Relaxed surfaces of Mg2ZrO4 (C2/m)

Miller indices refer to the conventional cell with roughly a = 11.1 Å, b = 3.4 Å, c = 5.2 Å, beta = 106.3°. A slab's termination, or an adsorbate's site, needn't be the most stable one. Unless it was free, the lattice is the bulk crystal's, which may come from another functional.

A (100) slab (6 Mg, 12 O and 3 Zr atoms), relaxed in r2SCAN:
21
Lattice="3.3335 0 0 0 5.1497 0 0 0 28.9573" pbc="T T F"
O 0 0.864 7.545
Mg 1.667 5.128 7.822
O 1.667 3.343 8.577
Zr 0 2.144 9.151
O 1.667 0.921 9.768
Mg 1.667 4.383 10.768
O 0 3.319 10.895
O 1.667 4.549 12.77
Mg 0 3.485 12.925
O 0 1.8 13.917
Zr 1.667 0.581 14.479
O 0 4.512 15.04
Mg 0 2.827 16.032
O 1.667 1.763 16.187
O 0 2.992 18.063
Mg 1.667 1.929 18.19
O 1.667 0.241 19.189
Zr 0 4.168 19.806
O 1.667 2.969 20.38
Mg 1.667 1.183 21.135
O 0 0.298 21.412

A (20-1) slab (8 Mg, 16 O and 4 Zr atoms), relaxed in r2SCAN:
28
Lattice="3.3335 0 0 1.6668 6.3887 0 0 0 30.3562" pbc="T T F"
O 1.667 0.45 7.557
Mg 1.667 2.371 8.151
O 1.667 4.261 8.686
Zr 1.667 6.348 8.722
O 3.334 2.047 9.065
Mg 3.334 3.927 9.822
O 3.334 6.018 10.096
O 3.334 3.726 11.763
Mg 3.334 6.011 12.065
O 1.667 1.408 13.025
Zr 1.667 3.487 13.076
O 1.667 5.564 13.053
Mg 3.334 0.956 14.008
O 3.334 3.224 14.396
O 3.334 0.783 15.961
Mg 3.334 3.051 16.348
Zr 1.667 0.52 17.28
O 1.667 2.599 17.331
O 3.334 4.832 17.303
Mg 1.667 4.384 18.291
O 3.334 0.281 18.593
O 1.667 4.378 20.26
Mg 3.334 0.079 20.534
O 3.334 1.96 21.291
Zr 3.334 4.048 21.635
O 3.334 6.134 21.671
Mg 1.667 1.636 22.205
O 1.667 3.557 22.799

A (11-1) slab (8 Mg, 16 O and 4 Zr atoms), relaxed in r2SCAN:
28
Lattice="5.7235 0 0 2.341 5.6703 0 0 0 24.6835" pbc="T T F"
O 6.925 4.038 7.62
O 4.371 1.553 7.732
Mg 2.651 2.584 7.918
Zr 7.834 5.655 8.326
Mg 5.397 3.135 8.425
O 3.663 4.169 8.579
O 1.286 1.507 8.847
O 5.319 0.009 10.327
O 5.416 3.117 10.484
Mg 3.663 4.079 10.57
Zr 1.009 1.587 10.916
Mg 6.344 4.655 11.327
O 4.568 5.635 11.39
O 2.273 3.115 11.595
O 6.363 1.562 13.088
O 6.409 4.712 13.293
Mg 2.291 0.022 13.357
Zr 1.904 3.09 13.767
Mg 4.973 0.598 14.113
O 3.22 1.56 14.199
O 3.316 4.668 14.357
O 1.627 3.17 15.836
O 4.973 0.508 16.104
Mg 3.239 1.542 16.258
Zr 3.142 4.692 16.358
Mg 5.984 2.093 16.766
O 4.265 3.124 16.951
O 1.711 0.639 17.063
